Relaxed structures: Fd-3m LaPt2(110) on I4/mmm Pt2Si(112)

1 cell of LaPt2(110) on 2 of Pt2Si(112), with [1-10] along [1-10]; the film is strained by +4.5% and +1.0% in the plane and −2.2% along its normal. The learned potential PET-MAD placed the film on the substrate, for up to three pairs of terminations. DFT then relaxed up to 6 Å on each side of the interface, with the rest of the substrate held and the rest of the film rigid, and the same atoms of each slab alone.

The interface (10 La, 44 Pt and 12 Si atoms), relaxed in r2SCAN+rVV10:
66
Lattice="0 5.569 0 -8.1529 0 0 0 0 38.4" pbc="T T F"
Si -5.739 2.789 7.241
Si -1.663 2.789 7.241
Pt -7.777 1.43 7.355
Pt -3.7 1.43 7.355
Pt -7.776 4.143 7.358
Pt -3.699 4.143 7.358
Si -7.79 0.004 9.246
Si -3.714 0.004 9.246
Pt -5.748 1.387 9.312
Pt -1.672 1.387 9.312
Pt -5.749 4.186 9.315
Pt -1.672 4.186 9.315
Pt -7.819 1.393 11.306
Pt -3.742 1.393 11.306
Si -5.783 2.785 11.299
Si -1.706 2.785 11.299
Pt -7.819 4.177 11.305
Pt -3.743 4.177 11.305
Si -7.817 0.011 13.307
Pt -5.766 1.395 13.316
Pt -1.719 1.389 13.301
Pt -5.806 4.174 13.316
Pt -1.7 4.18 13.301
Si -3.754 5.558 13.307
Pt -7.818 1.41 15.278
Pt -3.733 1.397 15.298
Si -1.713 2.784 15.348
Pt -7.847 4.172 15.298
Pt -3.761 4.159 15.278
Si -5.789 2.785 15.395
Si -7.831 0.003 17.256
Pt -5.704 1.389 17.345
Pt -1.728 1.385 17.334
Pt -5.882 4.179 17.346
Pt -1.704 4.183 17.334
Si -3.754 5.566 17.256
Pt -7.739 1.391 19.138
Pt -3.849 4.179 19.139
La -2.926 1.403 20.08
La -0.51 4.168 20.081
Pt -5.795 2.784 20.547
Pt -5.795 0 20.579
Pt -7.923 1.408 21.769
Pt -3.668 4.16 21.769
La -4.737 1.389 23.055
Pt -1.72 2.783 23.108
La -6.855 4.176 23.055
Pt -1.719 5.568 23.113
Pt -7.834 1.393 24.421
Pt -3.757 4.173 24.422
Pt -5.793 0.001 25.771
La -2.724 1.394 25.772
Pt -5.799 2.787 25.771
La -0.716 4.176 25.773
Pt -7.874 1.391 27.128
Pt -3.716 4.177 27.126
La -4.766 1.396 28.302
La -6.828 4.18 28.299
Pt -1.726 2.783 28.495
Pt -1.716 5.568 28.494
Pt -3.519 4.182 30.05
Pt -8.079 1.397 30.053
Pt -5.799 0.005 30.669
Pt -5.798 2.79 30.669
La -2.948 1.404 31.125
La -0.506 4.193 31.12

The strained slab of Fd-3m LaPt2(110) alone (10 La and 20 Pt atoms), relaxed in r2SCAN+rVV10:
30
Lattice="0 5.569 0 -8.1529 0 0 0 0 25.6" pbc="T T F"
La -8.076 4.252 6.759
Pt -7.664 1.462 6.916
Pt -2.72 4.262 7.077
La -2.363 1.455 8.038
Pt -5.688 0.02 8.391
Pt -5.695 2.809 8.4
Pt -7.84 1.395 9.529
Pt -3.649 4.19 9.531
La -7.005 4.187 10.665
La -4.722 1.4 10.833
Pt -1.732 0.01 10.923
Pt -1.726 2.79 10.921
Pt -7.838 1.394 12.181
Pt -3.761 4.174 12.182
Pt -5.798 0.002 13.53
La -2.728 1.395 13.532
Pt -5.803 2.788 13.531
La -0.721 4.177 13.533
Pt -7.878 1.392 14.888
Pt -3.72 4.178 14.886
La -4.77 1.397 16.061
La -6.832 4.181 16.059
Pt -1.72 0 16.254
Pt -1.73 2.784 16.255
Pt -8.084 1.398 17.813
Pt -3.524 4.183 17.81
Pt -5.803 0.006 18.429
Pt -5.802 2.791 18.429
La -2.953 1.405 18.885
La -0.51 4.194 18.88

The interface (10 La, 44 Pt and 12 Si atoms), relaxed in r2SCAN+rVV10:
66
Lattice="0 5.569 0 -8.1529 0 0 0 0 38.4" pbc="T T F"
Si -5.739 2.789 6.862
Si -1.663 2.789 6.862
Pt -7.777 1.43 6.976
Pt -3.7 1.43 6.976
Pt -7.776 4.143 6.979
Pt -3.699 4.143 6.979
Si -7.79 0.004 8.867
Si -3.714 0.004 8.867
Pt -5.748 1.387 8.934
Pt -1.672 1.387 8.934
Pt -5.749 4.186 8.937
Pt -1.672 4.186 8.937
Pt -7.819 1.393 10.927
Pt -3.742 1.393 10.927
Si -5.783 2.785 10.92
Si -1.706 2.785 10.92
Pt -7.819 4.177 10.927
Pt -3.743 4.177 10.927
Si -3.758 0.007 12.927
Pt -5.787 1.385 12.936
Pt -1.706 1.379 12.923
Pt -5.777 4.167 12.932
Pt -1.72 4.177 12.922
Si -7.816 5.555 12.931
Pt -7.82 1.361 14.933
Pt -3.74 1.422 14.925
Si -1.708 2.775 14.937
Pt -7.817 4.132 14.902
Pt -3.762 4.199 14.902
Si -5.785 2.764 15.005
Pt -1.829 4.245 16.856
Si -7.767 5.452 16.913
Si -3.748 0.106 16.971
Pt -5.785 1.384 17.019
Pt -1.639 1.417 17.005
Pt -5.662 4.181 16.961
Pt -7.961 3.269 18.297
La -3.597 2.89 18.933
La -1.064 0.234 19.724
Pt -6.23 1.657 19.787
Pt -6.086 4.489 19.844
Pt -4.013 0.327 20.859
Pt -0.099 3.087 20.958
La -4.981 3.102 22.207
Pt -2.057 1.729 22.315
Pt -2.044 4.488 22.334
La -7.108 0.314 22.38
Pt -4.087 0.325 23.602
Pt -0.001 3.088 23.625
La -1.034 0.32 24.963
Pt -6.111 1.713 24.962
La -3.041 3.102 24.964
Pt -6.116 4.495 24.962
Pt -4.076 0.315 26.309
Pt 0.001 3.103 26.309
La -7.165 0.322 27.534
La -5.055 3.107 27.544
Pt -2.05 1.708 27.659
Pt -2.058 4.495 27.66
Pt -0.075 3.103 28.969
Pt -3.837 0.324 29.219
Pt -6.085 1.704 29.926
Pt -6.092 4.515 29.925
La -3.313 3.117 30.485
La -0.771 0.334 30.555
Pt -0.69 3.122 31.525

The strained slab of Fd-3m LaPt2(110) alone (10 La and 20 Pt atoms), relaxed in r2SCAN+rVV10:
30
Lattice="0 5.569 0 -8.1529 0 0 0 0 26.88" pbc="T T F"
Pt -0.785 3.098 6.888
La -3.336 3.096 7.911
La -0.88 0.31 7.972
Pt -6.097 1.678 8.469
Pt -6.105 4.502 8.47
Pt -3.846 0.302 9.172
Pt -0.061 3.085 9.442
Pt -2.039 1.688 10.738
Pt -2.042 4.478 10.738
La -7.174 0.3 10.84
La -5.056 3.084 10.833
Pt -4.107 0.299 12.026
Pt -0.034 3.083 12.1
La -1.048 0.301 13.43
Pt -6.125 1.694 13.429
La -3.055 3.083 13.431
Pt -6.131 4.476 13.428
Pt -4.091 0.296 14.776
Pt -0.014 3.084 14.775
La -7.179 0.303 16.001
La -5.07 3.088 16.011
Pt -2.064 1.689 16.126
Pt -2.072 4.476 16.127
Pt -0.089 3.084 17.436
Pt -3.852 0.305 17.686
Pt -6.1 1.685 18.392
Pt -6.106 4.496 18.392
La -0.785 0.315 19.022
La -3.328 3.098 18.952
Pt -0.704 3.103 19.992

The interface (10 La, 44 Pt and 12 Si atoms), relaxed in r2SCAN+rVV10:
66
Lattice="0 5.569 0 -8.1529 0 0 0 0 38.4" pbc="T T F"
Si -5.739 2.789 7.132
Si -1.663 2.789 7.132
Pt -7.777 1.43 7.245
Pt -3.7 1.43 7.245
Pt -7.776 4.143 7.248
Pt -3.699 4.143 7.248
Si -7.79 0.004 9.136
Si -3.714 0.004 9.136
Pt -5.748 1.387 9.203
Pt -1.672 1.387 9.203
Pt -5.749 4.186 9.206
Pt -1.672 4.186 9.206
Pt -7.819 1.393 11.196
Pt -3.742 1.393 11.196
Si -5.783 2.785 11.189
Si -1.706 2.785 11.189
Pt -7.819 4.177 11.196
Pt -3.743 4.177 11.196
Si -7.802 0.001 13.219
Si -3.733 0.001 13.195
Pt -5.775 1.389 13.2
Pt -1.685 1.386 13.19
Pt -5.775 4.181 13.2
Pt -1.685 4.185 13.19
Pt -7.796 1.382 15.228
Pt -3.7 1.406 15.166
Si -5.775 2.786 15.23
Si -1.642 2.786 15.204
Pt -7.797 4.19 15.228
Pt -3.7 4.166 15.166
Si -3.674 0.002 17.163
Pt -5.685 1.366 17.163
Pt -1.669 1.401 17.219
Pt -5.686 4.207 17.163
Pt -1.669 4.173 17.219
Si -7.766 0.003 17.376
La -3.999 2.787 19.099
Pt -7.399 1.45 19.347
Pt -7.396 4.128 19.349
La -1.936 0.004 19.829
Pt -5.25 0.008 20.562
Pt -1.15 2.79 20.747
La -6.137 2.793 21.903
Pt -3.256 1.416 22.077
Pt -3.258 4.167 22.077
La -8.098 0.009 22.177
Pt -5.26 0.009 23.35
Pt -1.217 2.794 23.406
La -2.212 0.009 24.716
Pt -7.29 1.403 24.713
La -4.22 2.796 24.714
Pt -7.295 4.189 24.714
Pt -5.254 0.01 26.06
Pt -1.177 2.791 26.061
La -0.221 0.013 27.419
Pt -3.214 1.403 27.395
La -6.221 2.797 27.42
Pt -3.216 4.187 27.394
Pt -5.21 0.008 28.694
Pt -1.221 2.791 28.697
Pt -7.289 1.412 29.885
Pt -7.302 4.198 29.882
La -2.015 0.039 30.607
La -4.448 2.823 30.613
Pt -4.984 0.041 31.251
Pt -1.486 2.826 31.252

The strained slab of Fd-3m LaPt2(110) alone (10 La and 20 Pt atoms), relaxed in r2SCAN+rVV10:
30
Lattice="0 5.569 0 -8.1529 0 0 0 0 25.6" pbc="T T F"
La -1.909 0.024 6.918
La -4.446 2.809 6.916
Pt -7.25 1.415 7.319
Pt -7.255 4.199 7.319
Pt -5.006 0.02 7.987
Pt -1.346 2.804 7.988
Pt -3.176 1.411 9.488
Pt -3.176 4.196 9.488
La -0.131 0.019 9.697
La -6.222 2.804 9.697
Pt -5.172 0.019 10.849
Pt -1.18 2.803 10.85
La -2.172 0.018 12.211
Pt -7.249 1.412 12.209
La -4.179 2.805 12.21
Pt -7.255 4.198 12.209
Pt -5.213 0.019 13.556
Pt -1.136 2.8 13.556
La -0.181 0.021 14.914
Pt -3.173 1.412 14.89
La -6.181 2.806 14.915
Pt -3.176 4.196 14.889
Pt -5.17 0.017 16.189
Pt -1.181 2.8 16.192
Pt -7.249 1.421 17.38
Pt -7.262 4.207 17.377
La -1.975 0.048 18.103
La -4.408 2.832 18.108
Pt -4.943 0.05 18.746
Pt -1.446 2.835 18.747
